Relaxed crystal structures

LiZnBO3 (Cc), relaxed in r2SCAN:
{"group": "Cc", "cell": {"a": 8.794, "b": 5.055, "c": 6.038, "beta": 118.76}, "sites": [["Li", "4a", 0, 0.087, 0], ["Zn", "4a", 0.1665, 0.4115, 0.5019], ["B", "4a", 0.3571, 0.09, 0.0829], ["O", "4a", 0.0074, 0.4512, 0.1215], ["O", "4a", 0.2146, 0.0429, 0.5507], ["O", "4a", 0.3666, 0.3622, 0.1008]]}

Zn3BeO4 (I-42m), relaxed in r2SCAN:
{"group": "I-42m", "cell": {"a": 4.38, "c": 8.631}, "sites": [["Zn", "2a", 0, 0, 0], ["Zn", "4d", 0, 0.5, 0.25], ["Be", "2b", 0, 0, 0.5], ["O", "8i", 0.2196, 0.2196, 0.3884]]}
